Relaxed point defects in Y8Rh3Pd21 (Fm-3m)

Each is one defect in a periodic cell, named by the atoms that it adds and removes. Nearby atoms may have rearranged, and its site needn't be the most stable one. Unless it was free, the lattice is the bulk crystal's, which may come from another functional.

One interstitial B atom (BPd84Rh12Y32, net moment 2.5 μB), relaxed in r2SCAN with the lattice free:
129
Lattice="8.1814 8.1814 0 16.3629 0 0 16.3629 16.3629 -16.36" pbc="T T T"
Rh 16.364 16.362 -14.263
Pd 20.452 16.362 -14.31
Pd 24.546 16.362 -14.31
Pd 28.64 16.362 -14.31
Y 18.407 18.404 -14.321
Y 22.497 18.41 -14.323
Y 26.594 18.41 -14.323
Y 30.685 18.404 -14.321
Pd 32.727 20.449 -14.31
Pd 20.455 20.453 -14.312
Pd 24.546 20.456 -14.31
Pd 28.637 20.453 -14.312
Y 22.504 22.501 -14.321
Y 26.588 22.501 -14.321
Y 30.679 22.495 -14.323
Y 34.776 22.495 -14.323
Pd 22.501 12.276 -12.267
Pd 26.591 12.276 -12.267
Pd 16.364 14.309 -12.276
Pd 20.46 14.317 -12.267
Pd 24.546 14.326 -12.26
Pd 28.632 14.317 -12.267
Pd 18.418 16.362 -12.276
Pd 22.51 16.362 -12.26
Pd 26.582 16.362 -12.26
Pd 30.674 16.362 -12.276
Pd 20.46 18.407 -12.267
Pd 24.546 18.398 -12.26
Pd 28.632 18.407 -12.267
Pd 32.727 18.415 -12.276
Pd 22.501 20.448 -12.267
Pd 26.591 20.448 -12.267
Pd 12.274 12.271 -10.225
Pd 16.364 12.257 -10.218
Pd 20.455 12.271 -10.225
Pd 24.546 12.286 -10.218
Y 14.32 14.317 -10.234
Y 18.409 14.317 -10.234
Y 22.513 14.329 -10.219
Y 26.579 14.329 -10.219
Pd 16.364 16.362 -10.227
Pd 20.47 16.362 -10.218
Rh 24.546 16.362 -10.182
Pd 28.622 16.362 -10.218
Y 18.409 18.407 -10.234
Y 22.513 18.395 -10.219
Y 26.579 18.395 -10.219
Y 30.683 18.407 -10.234
Pd 12.287 10.222 -8.187
Rh 16.364 10.178 -8.187
Pd 20.442 10.222 -8.187
Pd 24.546 10.235 -8.187
Pd 14.323 12.258 -8.187
Pd 18.406 12.258 -8.187
Pd 22.504 12.285 -8.187
Pd 26.587 12.285 -8.187
Pd 16.364 14.308 -8.187
Pd 20.469 14.321 -8.187
Pd 28.623 14.321 -8.187
Rh 24.546 14.365 -8.187
Pd 18.419 16.362 -8.187
Rh 22.548 16.362 -8.187
Rh 26.543 16.362 -8.187
Pd 30.673 16.362 -8.187
Pd 12.288 8.181 -6.155
Rh 16.364 8.181 -6.191
Pd 20.441 8.181 -6.155
Y 14.331 10.214 -6.154
Y 18.398 10.214 -6.154
Pd 16.364 12.257 -6.155
Pd 24.546 12.286 -6.155
Y 22.513 14.329 -6.154
Y 26.579 14.329 -6.154
Pd 8.183 8.181 -6.147
Y 10.228 10.225 -6.139
Y 22.501 10.225 -6.139
Pd 12.274 12.271 -6.148
Pd 20.455 12.271 -6.148
Y 14.32 14.317 -6.139
Y 18.409 14.317 -6.139
Pd 8.183 6.127 -4.097
Pd 12.279 6.135 -4.106
Pd 16.364 6.144 -4.113
Pd 20.45 6.135 -4.106
Pd 10.236 8.181 -4.097
Pd 14.328 8.181 -4.113
Pd 18.401 8.181 -4.113
Pd 22.493 8.181 -4.097
Pd 12.279 10.226 -4.106
Pd 16.364 10.217 -4.113
Pd 20.45 10.226 -4.106
Pd 24.546 10.234 -4.097
Pd 14.319 12.266 -4.106
Pd 18.41 12.266 -4.106
Pd 22.501 12.276 -4.106
Pd 26.591 12.276 -4.106
Pd 4.092 4.09 -2.061
Pd 8.183 4.094 -2.063
Pd 12.274 4.09 -2.061
Pd 16.364 4.086 -2.063
Y 6.141 6.138 -2.052
Y 10.225 6.138 -2.052
Y 14.316 6.132 -2.051
Y 18.413 6.132 -2.051
Rh 8.183 8.181 -2.11
Pd 12.27 8.181 -2.063
Pd 16.364 8.181 -2.063
Pd 20.459 8.181 -2.063
Y 10.225 10.223 -2.052
Y 14.316 10.229 -2.051
Y 18.413 10.229 -2.051
Y 22.504 10.223 -2.052
Pd 4.087 2.049 -0.007
Pd 8.183 2.044 -0.007
Pd 12.279 2.049 -0.007
Rh 16.364 2.102 -0.007
Pd 6.133 4.095 -0.007
Pd 10.233 4.095 -0.007
Pd 14.314 4.084 -0.007
Pd 18.415 4.084 -0.007
Rh 8.183 6.078 -0.007
Pd 12.268 6.13 -0.007
Pd 16.364 6.135 -0.007
Pd 20.461 6.13 -0.007
B 8.183 8.181 -0.007
Rh 10.286 8.181 -0.007
Pd 14.319 8.181 -0.007
Pd 18.41 8.181 -0.007
Rh 22.443 8.181 -0.007
